Relaxed surfaces of WSSe (P321)

Miller indices refer to the conventional cell with roughly a = 8.6 Å, c = 13.3 Å. A slab's termination, or an adsorbate's site, needn't be the most stable one. Unless it was free, the lattice is the bulk crystal's, which may come from another functional.

A (0001) slab (14 S, 14 Se and 14 W atoms), relaxed in r2SCAN+rVV10:
42
Lattice="8.5535 0 0 -4.2767 7.4075 0 0 0 24.563" pbc="T T F"
Se 4.887 0.706 7.363
Se -0.609 1.766 7.363
Se 2.444 2.822 7.363
Se 5.499 3.88 7.363
Se 0 4.938 7.365
Se 3.052 5.997 7.363
Se -2.443 7.052 7.363
W 6.72 0.356 9.06
W 1.225 1.41 9.06
W 4.277 2.469 9.061
W -1.222 3.53 9.063
W 1.831 4.584 9.063
W 4.885 5.641 9.06
W -0.609 6.701 9.063
S 4.889 0.71 10.594
S -0.604 1.767 10.586
S 2.447 2.819 10.594
S 5.495 3.879 10.594
S 0 4.938 10.598
S 3.049 6.001 10.586
S -2.445 7.048 10.586
S 1.832 0.36 13.977
S 7.326 1.407 13.977
S 4.277 2.469 13.965
S 1.218 3.529 13.969
S -1.83 4.588 13.969
S 3.673 5.641 13.977
S 0.612 6.698 13.969
W 3.668 0.706 15.5
W 0.608 1.766 15.503
W 6.108 2.823 15.5
W 3.054 3.878 15.5
W 0 4.938 15.502
W -3.051 5.998 15.503
W 2.443 7.051 15.503
Se 1.834 0.355 17.2
Se 7.329 1.411 17.2
Se 4.277 2.469 17.198
Se 1.222 3.528 17.2
Se -1.833 4.585 17.2
Se 3.668 5.641 17.2
Se 0.61 6.702 17.2

A (0001) slab (14 S, 14 Se and 14 W atoms), relaxed in r2SCAN+rVV10:
42
Lattice="8.5535 0 0 -4.2767 7.4075 0 0 0 24.7636" pbc="T T F"
S 1.834 0.356 7.363
S 7.328 1.411 7.363
S 4.277 2.469 7.365
S 1.222 3.528 7.363
S -1.833 4.585 7.363
S 3.668 5.641 7.363
S 0.61 6.702 7.363
W 3.667 0.707 8.895
W 0.608 1.766 8.892
W 6.108 2.823 8.895
W 3.055 3.878 8.895
W 0 4.938 8.893
W -3.052 5.998 8.892
W 2.443 7.051 8.892
Se 1.832 0.359 10.589
Se 7.327 1.407 10.589
Se 4.277 2.469 10.599
Se 1.219 3.529 10.594
Se -1.83 4.588 10.594
Se 3.672 5.642 10.589
Se 0.612 6.698 10.594
Se 4.888 0.709 14.169
Se -0.605 1.766 14.175
Se 2.447 2.82 14.169
Se 5.495 3.879 14.169
Se 0 4.938 14.164
Se 3.05 6.001 14.175
Se -2.445 7.048 14.175
W 6.72 0.356 15.872
W 1.225 1.41 15.872
W 4.277 2.469 15.871
W -1.222 3.529 15.868
W 1.831 4.585 15.868
W 4.885 5.642 15.872
W -0.609 6.701 15.868
S 4.887 0.705 17.401
S -0.609 1.766 17.401
S 2.444 2.823 17.401
S 5.499 3.88 17.401
S 0 4.938 17.399
S 3.052 5.997 17.401
S -2.443 7.052 17.401
